Relaxed structures from a DFT study of C at the Σ17 (410)[001] symmetric tilt grain boundary in fcc Cu

They can include metastable forms and reference structures, such as a clean host or a free molecule. Learned potentials proposed many of the starting structures, and made any amorphous part.

A periodic cell (CCu162), relaxed in r2SCAN with the first 27 atoms held:
163
Lattice="5.3635 -7.3714 0 5.3635 7.3714 0 0 0 23.923" pbc="T T T"
Cu 3.576 -4.219 0
Cu 7.151 -4.219 0
Cu 1.788 -2.368 0
Cu 5.363 -2.368 0
Cu 8.939 -2.368 0
Cu 3.576 -0.563 0
Cu 7.151 -0.563 0
Cu 5.363 3.152 0
Cu 5.363 6.808 0
Cu 5.363 -5.794 1.153
Cu 3.576 1.577 1.153
Cu 7.151 1.577 1.153
Cu 1.788 -0.205 1.53
Cu 5.363 -0.205 1.53
Cu 8.939 -0.205 1.53
Cu 3.576 -2.046 1.851
Cu 7.151 -2.046 1.851
Cu 5.363 5.325 1.851
Cu 3.576 -2.046 22.072
Cu 7.151 -2.046 22.072
Cu 5.363 5.325 22.072
Cu 1.788 -0.205 22.393
Cu 5.363 -0.205 22.393
Cu 8.939 -0.205 22.393
Cu 5.363 -5.794 22.77
Cu 3.576 1.577 22.77
Cu 7.151 1.577 22.77
Cu 5.365 -3.665 2.188
Cu 3.574 3.706 2.188
Cu 7.15 3.707 2.185
Cu 1.788 1.998 2.733
Cu 5.363 2.001 2.725
Cu 8.94 2 2.725
Cu 5.367 -7.187 3.199
Cu 3.573 0.184 3.198
Cu 7.153 0.183 3.191
Cu 1.79 -1.561 3.603
Cu 5.366 -1.564 3.601
Cu 8.941 -1.563 3.601
Cu 3.576 -3.266 4.008
Cu 7.154 -3.268 4.014
Cu 5.367 4.105 4.01
Cu 5.365 -4.984 4.425
Cu 3.579 2.387 4.426
Cu 7.153 2.383 4.421
Cu 1.791 0.632 4.889
Cu 5.364 0.633 4.871
Cu 8.944 0.633 4.874
Cu 3.579 -1.118 5.332
Cu 7.156 -1.118 5.327
Cu 5.37 6.253 5.333
Cu 5.365 -2.848 5.752
Cu 3.584 4.523 5.752
Cu 7.157 4.526 5.751
Cu 3.577 -4.577 6.158
Cu 7.155 -4.583 6.171
Cu 5.373 2.796 6.158
Cu 5.367 -6.309 6.598
Cu 3.584 1.064 6.597
Cu 7.155 1.057 6.582
Cu 5.369 -0.674 7.032
Cu 8.947 -0.676 7.034
Cu 1.797 -0.687 7.057
Cu 3.579 -2.426 7.491
Cu 7.157 -2.428 7.471
Cu 5.377 4.943 7.494
Cu 5.341 -4.148 7.89
Cu 3.611 3.225 7.891
Cu 7.161 3.216 7.89
Cu 1.794 1.477 8.338
Cu 5.399 1.507 8.325
Cu 8.915 1.503 8.324
Cu 7.159 -0.247 8.742
Cu 3.609 -0.254 8.754
Cu 5.348 7.114 8.753
Cu 1.8 -2.067 9.222
Cu 5.385 -2.02 9.175
Cu 8.932 -2.026 9.18
Cu 3.542 -3.724 9.715
Cu 7.154 -3.685 9.666
Cu 5.42 3.647 9.714
Cu 5.253 -5.342 10.074
Cu 3.701 2.042 10.085
Cu 7.163 2.004 10.096
C 1.794 1.858 10.295
Cu 5.398 0.173 10.436
Cu 8.924 0.163 10.439
Cu 1.803 -0.05 10.502
Cu 3.684 -1.641 10.834
Cu 7.156 -1.621 10.834
Cu 5.284 5.73 10.832
Cu 7.164 4.267 11.878
Cu 5.372 -6.786 11.961
Cu 7.161 0.545 11.98
Cu 3.592 0.585 11.964
Cu 5.414 2.39 11.967
Cu 8.912 2.387 11.966
Cu 7.166 -4.865 12.097
Cu 5.313 -3.112 12.231
Cu 3.646 4.261 12.225
Cu 7.162 -1.573 13.149
Cu 3.522 -1.535 13.136
Cu 5.439 5.836 13.134
Cu 5.362 0.214 13.503
Cu 8.962 0.212 13.5
Cu 1.798 0.252 13.53
Cu 5.351 -5.31 13.845
Cu 7.161 2.035 13.831
Cu 3.607 2.063 13.847
Cu 3.554 -3.689 14.172
Cu 7.159 -3.691 14.245
Cu 5.404 3.683 14.172
Cu 5.346 -1.989 14.712
Cu 8.975 -1.99 14.71
Cu 1.798 -1.971 14.759
Cu 3.585 -0.169 15.194
Cu 7.161 -0.186 15.178
Cu 5.372 7.202 15.195
Cu 1.796 1.57 15.606
Cu 5.379 1.561 15.594
Cu 8.941 1.56 15.593
Cu 5.355 -4.105 16.015
Cu 3.6 3.267 16.016
Cu 7.16 3.259 16.002
Cu 3.58 -2.388 16.425
Cu 7.159 -2.386 16.418
Cu 5.375 4.983 16.426
Cu 1.795 -0.628 16.889
Cu 5.372 -0.64 16.872
Cu 8.944 -0.64 16.872
Cu 5.366 -6.26 17.334
Cu 3.585 1.112 17.334
Cu 7.158 1.103 17.331
Cu 3.576 -4.538 17.757
Cu 7.156 -4.532 17.752
Cu 5.377 2.833 17.757
Cu 5.366 -2.814 18.163
Cu 3.582 4.557 18.163
Cu 7.157 4.556 18.162
Cu 3.582 -1.085 18.586
Cu 7.156 -1.089 18.585
Cu 5.367 6.286 18.586
Cu 1.791 0.663 19.047
Cu 5.369 0.658 19.041
Cu 8.942 0.658 19.041
Cu 5.365 -4.959 19.499
Cu 3.579 2.412 19.498
Cu 7.155 2.409 19.501
Cu 3.577 -3.244 19.909
Cu 7.153 -3.246 19.907
Cu 5.367 4.127 19.908
Cu 1.789 -1.545 20.317
Cu 5.366 -1.545 20.318
Cu 8.941 -1.545 20.317
Cu 5.364 -7.173 20.726
Cu 3.578 0.198 20.726
Cu 7.154 0.195 20.727
Cu 1.789 2.013 21.199
Cu 5.364 2.012 21.195
Cu 8.941 2.012 21.196
Cu 5.365 -3.658 21.735
Cu 3.576 3.713 21.734
Cu 7.151 3.713 21.734

A slab (CCu162), relaxed in r2SCAN with the first 27 atoms held:
163
Lattice="5.3635 -7.3714 0 5.3635 7.3714 0 0 0 35.94" pbc="T T F"
Cu 3.577 -2.036 16.774
Cu 7.152 -2.036 16.774
Cu 5.364 5.335 16.774
Cu 1.789 -0.191 17.088
Cu 5.364 -0.191 17.088
Cu 8.94 -0.191 17.088
Cu 5.364 -5.777 17.466
Cu 3.577 1.594 17.466
Cu 7.152 1.594 17.466
Cu 3.577 -4.198 18.611
Cu 7.152 -4.198 18.611
Cu 1.789 -2.352 18.621
Cu 5.364 -2.352 18.621
Cu 8.94 -2.352 18.621
Cu 3.577 -0.542 18.62
Cu 7.152 -0.542 18.62
Cu 5.364 3.173 18.611
Cu 5.364 6.829 18.62
Cu 5.364 -5.769 19.77
Cu 3.577 1.602 19.77
Cu 7.152 1.602 19.77
Cu 1.789 -0.186 20.148
Cu 5.364 -0.186 20.148
Cu 8.94 -0.186 20.148
Cu 3.577 -2.028 20.471
Cu 7.152 -2.028 20.471
Cu 5.364 5.343 20.471
Cu 5.343 -6.683 6.462
Cu 3.614 0.691 6.463
Cu 7.168 0.757 6.454
Cu 1.795 2.312 6.751
C 7.161 -3.19 6.89
Cu 5.392 2.403 6.854
Cu 8.938 2.41 6.853
Cu 5.294 -3.222 7.178
Cu 3.666 4.134 7.178
Cu 7.161 4.131 7.256
Cu 3.567 -1.508 7.638
Cu 7.169 -1.438 7.567
Cu 5.388 5.861 7.636
Cu 1.795 0.186 8.021
Cu 5.381 0.202 8.047
Cu 8.948 0.208 8.054
Cu 5.369 -5.407 8.525
Cu 3.593 1.961 8.524
Cu 7.165 1.967 8.537
Cu 7.163 -3.657 8.946
Cu 3.579 -3.642 8.944
Cu 5.382 3.727 8.943
Cu 1.797 -1.918 9.387
Cu 5.37 -1.919 9.373
Cu 8.957 -1.918 9.374
Cu 3.585 -0.197 9.812
Cu 7.161 -0.2 9.812
Cu 5.376 7.177 9.813
Cu 1.799 1.529 10.242
Cu 5.372 1.536 10.251
Cu 8.951 1.536 10.252
Cu 5.371 -4.105 10.676
Cu 3.589 3.266 10.675
Cu 7.16 3.261 10.685
Cu 3.584 -2.373 11.115
Cu 7.16 -2.375 11.114
Cu 5.373 4.999 11.116
Cu 5.371 -0.637 11.547
Cu 8.948 -0.638 11.546
Cu 1.797 -0.635 11.553
Cu 5.37 -6.27 11.991
Cu 3.585 1.102 11.99
Cu 7.158 1.098 11.994
Cu 3.583 -4.542 12.427
Cu 7.159 -4.539 12.413
Cu 5.37 2.828 12.426
Cu 5.367 -2.813 12.841
Cu 3.585 4.558 12.841
Cu 7.157 4.557 12.842
Cu 3.579 -1.079 13.276
Cu 7.158 -1.083 13.279
Cu 5.371 6.294 13.276
Cu 1.792 0.666 13.718
Cu 5.368 0.662 13.716
Cu 8.943 0.664 13.716
Cu 5.372 -4.958 14.171
Cu 3.576 2.413 14.17
Cu 7.155 2.414 14.177
Cu 3.579 -3.239 14.589
Cu 7.154 -3.241 14.588
Cu 5.366 4.132 14.59
Cu 1.791 -1.538 15.009
Cu 5.367 -1.538 15.005
Cu 8.942 -1.537 15.005
Cu 5.366 -7.162 15.417
Cu 3.578 0.208 15.418
Cu 7.154 0.209 15.417
Cu 1.79 2.019 15.884
Cu 5.364 2.018 15.877
Cu 8.942 2.018 15.878
Cu 5.364 -3.649 16.421
Cu 3.578 3.723 16.42
Cu 7.153 3.723 16.422
Cu 5.365 -3.642 20.821
Cu 3.577 3.729 20.822
Cu 7.152 3.73 20.818
Cu 1.789 2.025 21.355
Cu 5.365 2.026 21.353
Cu 8.941 2.026 21.353
Cu 5.365 -7.158 21.818
Cu 3.577 0.213 21.818
Cu 7.153 0.213 21.817
Cu 1.789 -1.533 22.235
Cu 5.365 -1.533 22.235
Cu 8.941 -1.533 22.235
Cu 3.576 -3.234 22.648
Cu 7.152 -3.234 22.648
Cu 5.366 4.137 22.647
Cu 5.365 -4.951 23.062
Cu 3.578 2.42 23.062
Cu 7.154 2.42 23.062
Cu 1.791 0.672 23.512
Cu 5.367 0.673 23.512
Cu 8.942 0.673 23.512
Cu 3.58 -1.073 23.966
Cu 7.155 -1.073 23.965
Cu 5.367 6.298 23.965
Cu 5.369 -2.805 24.402
Cu 3.581 4.566 24.401
Cu 7.157 4.566 24.403
Cu 3.582 -4.526 24.814
Cu 7.158 -4.527 24.814
Cu 5.37 2.845 24.814
Cu 5.37 -6.254 25.24
Cu 3.582 1.118 25.24
Cu 7.158 1.118 25.241
Cu 1.795 -0.625 25.689
Cu 5.371 -0.625 25.689
Cu 8.946 -0.625 25.689
Cu 3.583 -2.362 26.139
Cu 7.159 -2.361 26.138
Cu 5.37 5.01 26.138
Cu 5.371 -4.08 26.571
Cu 3.583 3.291 26.571
Cu 7.159 3.291 26.572
Cu 1.794 1.573 26.979
Cu 5.37 1.573 26.979
Cu 8.946 1.573 26.979
Cu 3.582 -0.178 27.395
Cu 7.158 -0.178 27.395
Cu 5.37 7.193 27.395
Cu 1.794 -1.971 27.9
Cu 5.371 -1.971 27.901
Cu 8.945 -1.971 27.9
Cu 3.583 -3.68 28.32
Cu 7.159 -3.68 28.321
Cu 5.37 3.692 28.32
Cu 5.37 -5.404 28.677
Cu 3.582 1.967 28.676
Cu 7.158 1.968 28.676
Cu 1.794 0.254 29.065
Cu 5.37 0.253 29.065
Cu 8.947 0.254 29.066
Cu 3.582 -1.433 29.452
Cu 7.158 -1.432 29.454
Cu 5.37 5.938 29.452

A slab (CCu162), relaxed in r2SCAN with the first 27 atoms held:
163
Lattice="5.3635 -7.3714 0 5.3635 7.3714 0 0 0 35.94" pbc="T T F"
Cu 3.577 -2.036 16.774
Cu 7.152 -2.036 16.774
Cu 5.364 5.335 16.774
Cu 1.789 -0.191 17.088
Cu 5.364 -0.191 17.088
Cu 8.94 -0.191 17.088
Cu 5.364 -5.777 17.466
Cu 3.577 1.594 17.466
Cu 7.152 1.594 17.466
Cu 3.577 -4.198 18.611
Cu 7.152 -4.198 18.611
Cu 1.789 -2.352 18.621
Cu 5.364 -2.352 18.621
Cu 8.94 -2.352 18.621
Cu 3.577 -0.542 18.62
Cu 7.152 -0.542 18.62
Cu 5.364 3.173 18.611
Cu 5.364 6.829 18.62
Cu 5.364 -5.769 19.77
Cu 3.577 1.602 19.77
Cu 7.152 1.602 19.77
Cu 1.789 -0.186 20.148
Cu 5.364 -0.186 20.148
Cu 8.94 -0.186 20.148
Cu 3.577 -2.028 20.471
Cu 7.152 -2.028 20.471
Cu 5.364 5.343 20.471
Cu 5.37 -6.758 6.436
C 5.373 -4.878 6.429
Cu 3.618 0.703 6.469
Cu 7.136 0.707 6.468
Cu 1.867 2.423 6.773
Cu 8.88 2.434 6.774
Cu 5.374 2.407 6.861
Cu 5.379 -3.145 7.189
Cu 3.61 4.14 7.26
Cu 7.133 4.145 7.262
Cu 3.574 -1.508 7.631
Cu 7.18 -1.506 7.633
Cu 5.37 5.842 7.644
Cu 1.805 0.18 8.037
Cu 5.378 0.167 8.043
Cu 8.942 0.186 8.043
Cu 5.375 -5.391 8.54
Cu 3.59 1.974 8.519
Cu 7.157 1.977 8.52
Cu 3.582 -3.646 8.945
Cu 7.167 -3.645 8.945
Cu 5.371 3.714 8.969
Cu 1.797 -1.919 9.376
Cu 5.375 -1.925 9.368
Cu 8.951 -1.918 9.377
Cu 3.585 -0.195 9.813
Cu 7.162 -0.194 9.814
Cu 5.374 7.175 9.81
Cu 1.801 1.531 10.242
Cu 8.946 1.532 10.244
Cu 5.373 1.519 10.251
Cu 5.373 -4.102 10.685
Cu 3.585 3.266 10.678
Cu 7.161 3.265 10.678
Cu 3.584 -2.373 11.111
Cu 7.16 -2.373 11.11
Cu 5.374 5 11.118
Cu 1.798 -0.636 11.545
Cu 5.372 -0.642 11.55
Cu 8.946 -0.636 11.545
Cu 5.371 -6.269 11.98
Cu 3.583 1.098 11.995
Cu 7.157 1.099 11.997
Cu 3.579 -4.541 12.418
Cu 7.162 -4.541 12.419
Cu 5.369 2.826 12.421
Cu 5.37 -2.815 12.85
Cu 3.583 4.56 12.844
Cu 7.155 4.56 12.844
Cu 3.58 -1.081 13.272
Cu 7.158 -1.08 13.272
Cu 5.369 6.293 13.273
Cu 1.788 0.664 13.715
Cu 5.367 0.662 13.723
Cu 8.947 0.664 13.716
Cu 5.367 -4.962 14.168
Cu 3.579 2.412 14.171
Cu 7.155 2.412 14.171
Cu 3.579 -3.24 14.587
Cu 7.154 -3.24 14.588
Cu 5.366 4.131 14.59
Cu 1.791 -1.537 15.008
Cu 5.366 -1.536 15.008
Cu 8.942 -1.537 15.008
Cu 5.366 -7.167 15.42
Cu 3.576 0.206 15.417
Cu 7.155 0.206 15.416
Cu 1.79 2.018 15.879
Cu 5.365 2.019 15.878
Cu 8.941 2.018 15.879
Cu 5.365 -3.649 16.418
Cu 3.575 3.722 16.42
Cu 7.153 3.722 16.42
Cu 5.365 -3.642 20.823
Cu 3.576 3.73 20.82
Cu 7.153 3.73 20.819
Cu 1.789 2.025 21.354
Cu 5.365 2.026 21.354
Cu 8.941 2.025 21.354
Cu 5.365 -7.159 21.819
Cu 3.577 0.212 21.818
Cu 7.153 0.213 21.818
Cu 1.789 -1.532 22.236
Cu 5.365 -1.532 22.236
Cu 8.941 -1.532 22.236
Cu 3.576 -3.234 22.648
Cu 7.153 -3.234 22.648
Cu 5.365 4.137 22.648
Cu 5.365 -4.951 23.062
Cu 3.578 2.421 23.061
Cu 7.153 2.421 23.061
Cu 1.791 0.673 23.513
Cu 5.367 0.673 23.511
Cu 8.942 0.673 23.513
Cu 3.58 -1.073 23.966
Cu 7.156 -1.073 23.966
Cu 5.368 6.299 23.966
Cu 5.369 -2.805 24.402
Cu 3.581 4.566 24.402
Cu 7.157 4.566 24.403
Cu 3.582 -4.526 24.814
Cu 7.158 -4.526 24.814
Cu 5.37 2.845 24.815
Cu 5.37 -6.253 25.241
Cu 3.583 1.118 25.24
Cu 7.158 1.118 25.24
Cu 1.795 -0.625 25.69
Cu 5.371 -0.625 25.689
Cu 8.946 -0.625 25.689
Cu 3.583 -2.362 26.139
Cu 7.159 -2.362 26.139
Cu 5.371 5.01 26.139
Cu 5.371 -4.08 26.57
Cu 3.583 3.292 26.572
Cu 7.159 3.291 26.572
Cu 1.795 1.573 26.978
Cu 5.37 1.574 26.979
Cu 8.946 1.573 26.978
Cu 3.583 -0.178 27.395
Cu 7.158 -0.178 27.395
Cu 5.37 7.193 27.395
Cu 1.794 -1.971 27.901
Cu 5.37 -1.971 27.9
Cu 8.945 -1.971 27.9
Cu 3.583 -3.68 28.321
Cu 7.158 -3.68 28.321
Cu 5.37 3.692 28.321
Cu 5.37 -5.404 28.676
Cu 3.582 1.967 28.676
Cu 7.158 1.968 28.677
Cu 1.794 0.254 29.065
Cu 5.371 0.253 29.065
Cu 8.946 0.254 29.066
Cu 3.583 -1.433 29.452
Cu 7.158 -1.433 29.453
Cu 5.369 5.939 29.453

A slab (CCu162), relaxed in r2SCAN with the first 27 atoms held:
163
Lattice="5.3635 -7.3714 0 5.3635 7.3714 0 0 0 35.94" pbc="T T F"
Cu 3.577 -2.036 16.774
Cu 7.152 -2.036 16.774
Cu 5.364 5.335 16.774
Cu 1.789 -0.191 17.088
Cu 5.364 -0.191 17.088
Cu 8.94 -0.191 17.088
Cu 5.364 -5.777 17.466
Cu 3.577 1.594 17.466
Cu 7.152 1.594 17.466
Cu 3.577 -4.198 18.611
Cu 7.152 -4.198 18.611
Cu 1.789 -2.352 18.621
Cu 5.364 -2.352 18.621
Cu 8.94 -2.352 18.621
Cu 3.577 -0.542 18.62
Cu 7.152 -0.542 18.62
Cu 5.364 3.173 18.611
Cu 5.364 6.829 18.62
Cu 5.364 -5.769 19.77
Cu 3.577 1.602 19.77
Cu 7.152 1.602 19.77
Cu 1.789 -0.186 20.148
Cu 5.364 -0.186 20.148
Cu 8.94 -0.186 20.148
Cu 3.577 -2.028 20.471
Cu 7.152 -2.028 20.471
Cu 5.364 5.343 20.471
Cu 5.373 -6.626 6.463
Cu 3.578 0.732 6.47
Cu 7.173 0.734 6.468
Cu 1.827 2.385 6.848
Cu 5.377 2.433 6.849
Cu 8.921 2.387 6.849
Cu 5.376 -3.342 7.13
C 5.376 -1.464 7.221
Cu 3.614 4.107 7.244
Cu 7.137 4.111 7.245
Cu 3.507 -1.535 7.547
Cu 7.246 -1.54 7.542
Cu 5.373 5.859 7.606
Cu 1.779 0.192 8.04
Cu 8.969 0.194 8.043
Cu 5.377 0.256 8.056
Cu 5.373 -5.395 8.525
Cu 3.59 1.98 8.541
Cu 7.162 1.981 8.543
Cu 3.582 -3.659 8.947
Cu 7.167 -3.659 8.945
Cu 5.375 3.721 8.96
Cu 1.788 -1.925 9.356
Cu 5.375 -1.921 9.354
Cu 8.96 -1.925 9.354
Cu 3.57 -0.202 9.809
Cu 7.177 -0.2 9.811
Cu 5.373 7.174 9.82
Cu 1.795 1.532 10.25
Cu 5.372 1.535 10.258
Cu 8.952 1.534 10.252
Cu 5.374 -4.099 10.674
Cu 3.58 3.273 10.687
Cu 7.163 3.272 10.688
Cu 3.583 -2.372 11.106
Cu 7.161 -2.371 11.107
Cu 5.371 4.996 11.117
Cu 1.793 -0.643 11.543
Cu 5.371 -0.639 11.546
Cu 8.948 -0.642 11.544
Cu 5.371 -6.267 11.995
Cu 3.58 1.098 11.989
Cu 7.159 1.099 11.989
Cu 3.584 -4.539 12.424
Cu 7.158 -4.539 12.422
Cu 5.369 2.832 12.428
Cu 5.37 -2.81 12.835
Cu 3.579 4.556 12.848
Cu 7.159 4.558 12.848
Cu 3.579 -1.079 13.273
Cu 7.159 -1.079 13.273
Cu 5.367 6.291 13.271
Cu 1.79 0.663 13.715
Cu 5.368 0.664 13.721
Cu 8.944 0.664 13.715
Cu 5.368 -4.956 14.173
Cu 3.579 2.409 14.17
Cu 7.155 2.411 14.17
Cu 3.583 -3.239 14.59
Cu 7.15 -3.239 14.59
Cu 5.366 4.134 14.596
Cu 1.791 -1.538 15.007
Cu 5.366 -1.537 15.003
Cu 8.942 -1.537 15.006
Cu 5.366 -7.164 15.416
Cu 3.577 0.206 15.417
Cu 7.154 0.207 15.417
Cu 1.79 2.018 15.88
Cu 5.365 2.021 15.881
Cu 8.941 2.019 15.879
Cu 5.365 -3.648 16.426
Cu 3.574 3.722 16.416
Cu 7.155 3.723 16.418
Cu 5.364 -3.642 20.82
Cu 3.578 3.729 20.821
Cu 7.152 3.73 20.821
Cu 1.79 2.025 21.354
Cu 5.365 2.026 21.355
Cu 8.94 2.025 21.354
Cu 5.365 -7.158 21.819
Cu 3.577 0.213 21.818
Cu 7.152 0.213 21.818
Cu 1.789 -1.532 22.236
Cu 5.365 -1.532 22.234
Cu 8.94 -1.532 22.236
Cu 3.577 -3.234 22.647
Cu 7.153 -3.234 22.647
Cu 5.365 4.138 22.65
Cu 5.365 -4.95 23.062
Cu 3.578 2.421 23.064
Cu 7.153 2.42 23.064
Cu 1.792 0.673 23.514
Cu 5.367 0.673 23.513
Cu 8.942 0.673 23.514
Cu 3.58 -1.072 23.966
Cu 7.155 -1.072 23.966
Cu 5.368 6.3 23.966
Cu 5.369 -2.804 24.402
Cu 3.581 4.567 24.403
Cu 7.158 4.567 24.403
Cu 3.582 -4.525 24.815
Cu 7.158 -4.525 24.815
Cu 5.37 2.846 24.816
Cu 5.37 -6.253 25.241
Cu 3.583 1.118 25.243
Cu 7.158 1.118 25.242
Cu 1.795 -0.625 25.69
Cu 5.371 -0.624 25.691
Cu 8.946 -0.625 25.69
Cu 3.584 -2.361 26.14
Cu 7.158 -2.361 26.14
Cu 5.371 5.011 26.139
Cu 5.371 -4.079 26.572
Cu 3.583 3.292 26.572
Cu 7.159 3.292 26.572
Cu 1.795 1.574 26.98
Cu 5.37 1.574 26.981
Cu 8.946 1.574 26.98
Cu 3.583 -0.178 27.397
Cu 7.158 -0.178 27.397
Cu 5.37 7.194 27.396
Cu 1.795 -1.971 27.902
Cu 5.37 -1.971 27.903
Cu 8.945 -1.971 27.901
Cu 3.583 -3.679 28.322
Cu 7.158 -3.679 28.322
Cu 5.371 3.693 28.321
Cu 5.37 -5.403 28.677
Cu 3.582 1.968 28.678
Cu 7.158 1.968 28.678
Cu 1.795 0.254 29.066
Cu 5.371 0.254 29.068
Cu 8.946 0.255 29.066
Cu 3.583 -1.432 29.455
Cu 7.158 -1.432 29.455
Cu 5.37 5.939 29.453
